Relaxed point defects in MgCdZn2Se4 (I-42m)

Each is one defect in a periodic cell, named by the atoms that it adds and removes. Nearby atoms may have rearranged, and its site needn't be the most stable one. Unless it was free, the lattice is the bulk crystal's, which may come from another functional.

One interstitial Pd atom (Cd8Mg8PdSe32Zn16), relaxed in r2SCAN+rVV10 with the lattice free:
65
Lattice="-11.6117 0.0194 0 0.0194 -11.6144 0 -11.5923 -11.595 11.7764" pbc="T T T"
Cd -2.911 -8.755 0.008
Cd -2.871 -2.854 0.008
Pd -2.882 -11.611 0.321
Se -12.852 -13.094 1.646
Se -7.2 -13.025 1.566
Se -10.175 -10.178 1.566
Se -4.523 -10.109 1.646
Se -13.027 -7.221 1.563
Se -7.226 -7.18 1.56
Se -10.169 -4.409 1.56
Se -4.367 -4.368 1.563
Zn -8.687 -11.602 2.912
Zn -2.882 -11.611 2.894
Zn -11.597 -8.696 2.926
Zn -8.697 -5.794 2.942
Zn -2.891 -5.804 2.909
Zn -5.797 -2.893 2.926
Zn -5.892 -8.583 3.036
Zn -11.502 -3.006 3.036
Se -10.077 -13.083 4.318
Se -4.283 -13.095 4.277
Se -13.092 -10.109 4.277
Se -7.298 -10.12 4.318
Se -10.112 -7.284 4.299
Se -4.301 -7.255 4.32
Se -13.093 -4.334 4.32
Se -7.283 -4.305 4.299
Cd -5.784 -17.395 5.895
Mg -14.49 -14.492 5.866
Mg -8.669 -14.506 5.891
Cd -11.609 -11.594 5.859
Cd -5.766 -11.61 5.859
Mg -14.497 -8.692 5.866
Mg -8.706 -8.697 5.891
Cd -11.591 -5.809 5.895
Se -13.072 -13.09 7.45
Se -15.915 -10.094 7.45
Se -18.875 -18.877 7.463
Se -13.076 -18.891 7.464
Se -15.892 -15.908 7.464
Se -10.092 -15.921 7.463
Se -18.872 -13.063 7.455
Se -10.115 -10.121 7.455
Zn -14.484 -17.399 8.836
Zn -8.678 -17.409 8.825
Zn -17.424 -14.529 8.794
Zn -11.585 -14.502 8.819
Zn -14.493 -11.592 8.797
Zn -8.687 -11.602 8.819
Zn -17.401 -8.682 8.819
Zn -11.562 -8.655 8.794
Se -16.005 -13.007 10.14
Se -12.981 -10.177 10.14
Se -15.958 -18.829 10.19
Se -10.158 -18.814 10.196
Se -18.809 -15.984 10.196
Se -13.009 -15.97 10.19
Se -10.171 -13.015 10.177
Se -18.815 -10.169 10.177
Cd -20.277 -20.303 11.761
Mg -17.361 -17.39 11.761
Mg -11.606 -17.408 11.761
Cd -20.302 -14.476 11.761
Mg -17.394 -11.578 11.767
Mg -11.593 -11.606 11.767
